Relaxed structures: P4mm BaTiO3(100) on Pmc21 InGaN2(100) [wurtzite (11-20)]

2 cells of BaTiO3(100) on 1 of InGaN2(100), with [01-1] along [001]; the film is strained by +3.3% and −3.9% in the plane and +1.1% along its normal. The learned potential PET-MAD placed the film on the substrate, for up to three pairs of terminations. DFT then relaxed up to 6 Å on each side of the interface, with the rest of the substrate held and the rest of the film rigid, and the same atoms of each slab alone.

The interface (10 Ba, 14 Ga, 14 In, 28 N, 30 O and 10 Ti atoms), relaxed in r2SCAN+rVV10:
106
Lattice="5.4497 0 0 0 5.8485 0 0 0 56" pbc="T T F"
N 1.891 2.066 7.258
N 4.616 3.784 7.254
Ga 0.09 2.215 7.581
Ga 2.816 3.635 7.581
In 2.705 0.974 8.893
In 5.43 4.876 8.892
N 4.872 1.088 8.998
N 2.149 4.763 8.998
N 1.956 2.067 10.62
N 4.682 3.783 10.618
Ga 0.01 2.002 10.671
Ga 2.736 3.847 10.67
In 2.726 1.012 12.306
N 4.896 1.078 12.306
In 0.001 4.837 12.306
N 2.172 4.771 12.306
Ga 0.007 1.987 13.976
N 1.951 2.085 13.976
N 4.676 3.763 13.976
Ga 2.732 3.862 13.976
In 2.726 1.012 15.647
N 4.896 1.078 15.647
In 0.001 4.837 15.647
N 2.172 4.771 15.647
Ga 0.007 1.987 17.318
N 1.951 2.085 17.318
N 4.676 3.763 17.318
Ga 2.732 3.862 17.318
In 2.726 1.012 18.988
N 4.896 1.078 18.988
In 0.001 4.837 18.988
N 2.172 4.771 18.988
Ga 0.007 1.987 20.659
N 1.951 2.085 20.659
N 4.676 3.763 20.659
Ga 2.732 3.862 20.659
In 2.726 1.012 22.329
N 4.896 1.078 22.329
In 0.001 4.837 22.329
N 2.172 4.771 22.329
Ga 0.007 1.987 24
N 1.951 2.085 24
N 4.676 3.763 24
Ga 2.732 3.862 24
N 4.883 1.079 25.636
N 2.158 4.768 25.637
In 2.713 1.006 25.686
In 5.438 4.841 25.687
Ga 5.432 1.998 27.287
Ga 2.708 3.849 27.288
N 1.925 2.079 27.368
N 4.651 3.768 27.368
N 4.829 1.062 28.843
N 2.106 4.782 28.845
In 2.653 1.035 29.077
In 5.379 4.808 29.079
O 3.354 2.635 30.629
O 0.628 3.207 30.624
Ti 5.208 1.572 30.71
Ti 2.484 4.268 30.714
O 1.211 0.414 30.815
O 3.938 5.431 30.821
O 5.062 1.54 32.796
O 2.331 4.327 32.789
Ba 2.395 1.412 32.867
Ba 5.114 4.376 32.87
O 0.984 0.043 34.793
O 3.738 0.054 34.794
Ti 5.099 1.343 34.794
O 1.032 2.948 34.829
O 3.731 2.988 34.823
Ti 2.372 4.244 34.797
Ba 2.37 1.409 36.799
O 5.089 1.488 36.796
Ba 5.095 4.333 36.799
O 2.364 4.412 36.796
O 0.993 0.07 38.807
O 3.741 0.058 38.808
Ti 5.096 1.314 38.813
O 1.016 2.982 38.808
O 3.718 2.994 38.807
Ti 2.372 4.238 38.813
Ba 2.37 1.409 40.82
O 5.089 1.488 40.816
Ba 5.095 4.333 40.82
O 2.364 4.412 40.816
O 0.993 0.07 42.828
O 3.741 0.058 42.828
Ti 5.096 1.314 42.834
O 1.016 2.982 42.828
O 3.718 2.994 42.828
Ti 2.372 4.238 42.834
Ba 2.369 1.411 44.805
O 5.091 1.49 44.808
Ba 5.094 4.335 44.805
O 2.366 4.414 44.808
O 0.995 0.029 46.847
O 3.737 0.03 46.847
O 1.012 2.954 46.847
O 3.72 2.953 46.847
Ti 5.092 1.356 46.861
Ti 2.367 4.28 46.861
Ba 2.369 1.395 48.727
Ba 5.094 4.319 48.727
O 5.091 1.496 48.76
O 2.366 4.42 48.76

The strained slab of P4mm BaTiO3(100) alone (10 Ba, 30 O and 10 Ti atoms), relaxed in r2SCAN+rVV10:
50
Lattice="5.4497 0 0 0 5.8485 0 0 0 32" pbc="T T F"
O 0.989 0.118 7.03
O 3.747 0.118 7.03
O 1.023 3.042 7.03
O 3.714 3.042 7.03
Ti 5.093 1.314 7.146
Ti 2.368 4.238 7.146
Ba 2.368 1.415 8.952
O 5.093 1.491 9.029
Ba 5.093 4.34 8.952
O 2.368 4.415 9.029
O 0.993 0.059 11.029
O 3.742 0.058 11.028
Ti 5.093 1.311 11.043
O 1.018 2.982 11.028
O 3.718 2.983 11.029
Ti 2.368 4.235 11.043
Ba 2.37 1.406 13.018
O 5.089 1.485 13.015
Ba 5.095 4.331 13.018
O 2.364 4.41 13.015
O 0.993 0.068 15.026
O 3.741 0.055 15.027
Ti 5.096 1.311 15.032
O 1.016 2.979 15.027
O 3.718 2.992 15.026
Ti 2.371 4.235 15.032
Ba 2.37 1.406 17.039
O 5.089 1.485 17.035
Ba 5.095 4.331 17.039
O 2.364 4.41 17.035
O 0.993 0.068 19.047
O 3.741 0.055 19.047
O 1.016 2.979 19.047
O 3.718 2.992 19.047
Ti 5.096 1.311 19.053
Ti 2.371 4.235 19.053
Ba 2.369 1.408 21.024
O 5.09 1.487 21.027
Ba 5.093 4.332 21.024
O 2.366 4.412 21.027
O 0.995 0.026 23.066
O 3.737 0.027 23.066
Ti 5.092 1.353 23.08
O 1.012 2.951 23.066
O 3.72 2.95 23.066
Ti 2.367 4.277 23.08
Ba 2.369 1.392 24.946
Ba 5.094 4.317 24.946
O 5.091 1.494 24.979
O 2.366 4.418 24.979

The interface (10 Ba, 14 Ga, 14 In, 28 N, 30 O and 10 Ti atoms), relaxed in r2SCAN+rVV10:
106
Lattice="5.4497 0 0 0 5.8485 0 0 0 56" pbc="T T F"
N 4.89 1.085 7.219
N 2.165 4.765 7.22
In 2.839 0.889 7.328
In 0.112 4.96 7.324
Ga 0.002 1.978 8.837
N 1.946 2.096 8.829
N 4.671 3.754 8.827
Ga 2.727 3.872 8.836
In 2.729 1.014 10.536
N 4.904 1.08 10.535
In 0.004 4.834 10.536
N 2.178 4.769 10.536
Ga 0.007 1.987 12.196
N 1.951 2.085 12.196
N 4.676 3.763 12.196
Ga 2.732 3.862 12.196
In 2.726 1.012 13.867
N 4.896 1.078 13.867
In 0.001 4.837 13.867
N 2.172 4.771 13.867
Ga 0.007 1.987 15.537
N 1.951 2.085 15.537
N 4.676 3.763 15.537
Ga 2.732 3.862 15.537
In 2.726 1.012 17.208
N 4.896 1.078 17.208
In 0.001 4.837 17.208
N 2.172 4.771 17.208
Ga 0.007 1.987 18.878
N 1.951 2.085 18.878
N 4.676 3.763 18.878
Ga 2.732 3.862 18.878
In 2.726 1.012 20.549
N 4.896 1.078 20.549
In 0.001 4.837 20.549
N 2.172 4.771 20.549
Ga 0.007 1.987 22.22
N 1.951 2.085 22.22
N 4.676 3.763 22.22
Ga 2.732 3.862 22.22
In 2.726 1.012 23.89
N 4.896 1.078 23.89
In 0.001 4.837 23.89
N 2.172 4.771 23.89
Ga 2.741 3.845 25.514
Ga 0.008 1.991 25.561
N 1.955 2.077 25.57
N 4.68 3.768 25.567
N 4.881 1.065 27.213
N 2.146 4.795 27.157
In 2.729 0.992 27.261
In 0.001 4.85 27.266
Ga 2.769 3.748 28.619
N 1.911 2.134 28.838
N 4.621 3.731 28.835
Ga 0.001 1.945 28.879
O 0.303 0.626 30.331
O 3.085 0.007 30.638
Ti 2.021 1.454 30.79
Ti 4.649 4.309 30.815
O 3.344 3.017 31.02
O 0.626 3.28 31.011
O 1.915 1.464 32.76
Ba 4.69 1.533 32.782
Ba 1.967 4.475 32.837
O 4.681 4.686 32.826
O 0.607 0.181 34.841
O 3.305 0.201 34.837
Ti 1.952 1.448 34.813
O 0.572 3.103 34.773
O 3.325 3.113 34.757
Ti 4.683 4.396 34.787
Ba 4.679 1.547 36.793
O 1.949 1.626 36.789
Ba 1.954 4.471 36.793
O 4.673 4.55 36.789
O 0.601 0.195 38.801
O 3.302 0.208 38.801
Ti 1.956 1.451 38.806
O 0.577 3.132 38.801
O 3.326 3.119 38.801
Ti 4.681 4.376 38.806
Ba 4.679 1.547 40.813
O 1.949 1.626 40.809
Ba 1.954 4.471 40.813
O 4.673 4.55 40.809
O 0.601 0.195 42.822
O 3.302 0.208 42.821
Ti 1.956 1.451 42.827
O 0.577 3.132 42.821
O 3.326 3.119 42.822
Ti 4.681 4.376 42.827
Ba 4.678 1.548 44.798
O 1.95 1.627 44.801
Ba 1.953 4.473 44.798
O 4.675 4.552 44.801
O 0.597 0.167 46.841
O 3.305 0.166 46.841
O 0.58 3.09 46.841
O 3.322 3.091 46.841
Ti 1.952 1.493 46.854
Ti 4.677 4.417 46.854
Ba 4.678 1.533 48.72
Ba 1.954 4.457 48.72
O 1.951 1.634 48.753
O 4.676 4.558 48.753

The interface (10 Ba, 14 Ga, 14 In, 28 N, 30 O and 10 Ti atoms), relaxed in r2SCAN+rVV10:
106
Lattice="5.4497 0 0 0 5.8485 0 0 0 56" pbc="T T F"
N 1.891 2.066 6.989
N 4.616 3.784 6.986
Ga 0.09 2.215 7.313
Ga 2.816 3.635 7.312
In 2.705 0.974 8.624
In 5.43 4.876 8.623
N 4.872 1.088 8.73
N 2.149 4.763 8.73
N 4.682 3.783 10.349
Ga 0.01 2.002 10.403
N 1.956 2.067 10.352
Ga 2.736 3.847 10.402
In 2.726 1.012 12.037
N 4.896 1.078 12.037
In 0.001 4.837 12.037
N 2.172 4.771 12.037
Ga 0.007 1.987 13.708
N 1.951 2.085 13.708
N 4.676 3.763 13.708
Ga 2.732 3.862 13.708
In 2.726 1.012 15.378
N 4.896 1.078 15.378
In 0.001 4.837 15.378
N 2.172 4.771 15.378
Ga 0.007 1.987 17.049
N 1.951 2.085 17.049
N 4.676 3.763 17.049
Ga 2.732 3.862 17.049
In 2.726 1.012 18.72
N 4.896 1.078 18.72
In 0.001 4.837 18.72
N 2.172 4.771 18.72
Ga 0.007 1.987 20.39
N 1.951 2.085 20.39
N 4.676 3.763 20.39
Ga 2.732 3.862 20.39
In 2.726 1.012 22.061
N 4.896 1.078 22.061
In 0.001 4.837 22.061
N 2.172 4.771 22.061
Ga 0.007 1.987 23.731
N 1.951 2.085 23.731
N 4.676 3.763 23.731
Ga 2.732 3.862 23.731
In 2.713 1.023 25.42
N 4.886 1.068 25.363
N 2.16 4.782 25.363
In 5.438 4.826 25.42
Ga 5.428 1.948 27.045
Ga 2.703 3.9 27.043
N 1.924 2.118 27.116
N 4.649 3.729 27.115
N 4.86 1.011 28.609
N 2.135 4.837 28.608
In 2.753 1.017 28.732
In 0.028 4.83 28.73
O 2.585 1.475 31.009
O 5.309 4.414 31.012
Ba 5.339 1.496 31.121
Ba 2.616 4.306 31.114
O 1.26 0.04 33.02
O 3.959 0.05 33.019
Ti 2.611 1.333 33.002
O 1.235 2.985 33.029
O 3.993 2.964 33.032
Ti 5.337 4.282 33.006
Ba 5.333 1.42 35.018
O 2.603 1.489 35.011
Ba 2.609 4.337 35.019
O 5.329 4.425 35.015
O 1.256 0.061 37.002
O 3.957 0.074 37.001
Ti 2.611 1.318 37.007
O 1.232 2.998 37.001
O 3.981 2.986 37.002
Ti 5.335 4.242 37.007
Ba 5.334 1.413 39.014
O 2.603 1.492 39.01
Ba 2.609 4.337 39.014
O 5.328 4.416 39.01
O 1.256 0.061 41.022
O 3.957 0.074 41.022
Ti 2.611 1.318 41.027
O 1.232 2.998 41.022
O 3.981 2.986 41.022
Ti 5.335 4.242 41.027
Ba 5.334 1.413 43.034
O 2.603 1.492 43.03
Ba 2.609 4.337 43.034
O 5.328 4.416 43.03
O 1.258 0.065 45.02
O 3.956 0.064 45.019
Ti 2.607 1.316 45.005
O 1.231 2.988 45.019
O 3.983 2.989 45.02
Ti 5.331 4.24 45.005
O 2.607 1.493 47.014
O 5.332 4.418 47.014
Ba 5.332 1.418 47.094
Ba 2.607 4.342 47.094
Ti 2.609 1.318 48.903
Ti 5.334 4.243 48.903
O 1.267 0.122 49.027
O 3.952 0.12 49.027
O 1.227 3.044 49.027
O 3.992 3.046 49.027

The strained slab of P4mm BaTiO3(100) alone (10 Ba, 30 O and 10 Ti atoms), relaxed in r2SCAN+rVV10:
50
Lattice="5.4497 0 0 0 5.8485 0 0 0 32" pbc="T T F"
O 2.602 1.498 7.021
O 5.327 4.423 7.021
Ba 5.327 1.402 7.055
Ba 2.602 4.327 7.055
O 1.248 0.035 8.938
O 3.957 0.036 8.938
Ti 2.602 1.362 8.925
O 1.232 2.96 8.938
O 3.973 2.96 8.937
Ti 5.327 4.286 8.925
Ba 5.328 1.414 10.976
O 2.601 1.493 10.967
Ba 2.603 4.338 10.976
O 5.325 4.417 10.967
O 3.952 0.073 12.95
O 1.228 2.998 12.95
O 1.251 0.061 12.951
Ti 2.606 1.317 12.956
O 3.976 2.985 12.951
Ti 5.331 4.241 12.956
Ba 5.329 1.412 14.962
O 2.599 1.491 14.959
Ba 2.605 4.337 14.962
O 5.323 4.415 14.959
O 1.251 0.061 16.971
O 3.952 0.073 16.97
Ti 2.606 1.317 16.976
O 1.228 2.998 16.97
O 3.976 2.985 16.971
Ti 5.331 4.241 16.976
Ba 5.329 1.412 18.983
O 2.599 1.491 18.979
Ba 2.605 4.337 18.983
O 5.323 4.415 18.979
O 1.254 0.064 20.969
O 3.951 0.064 20.968
Ti 2.602 1.315 20.954
O 1.226 2.988 20.968
O 3.978 2.988 20.969
Ti 5.327 4.239 20.954
Ba 5.328 1.417 23.043
O 2.603 1.493 22.963
Ba 2.603 4.341 23.043
O 5.328 4.417 22.963
Ti 2.604 1.318 24.852
Ti 5.329 4.242 24.852
O 1.262 0.121 24.975
O 3.948 0.119 24.975
O 1.223 3.043 24.975
O 3.987 3.045 24.975
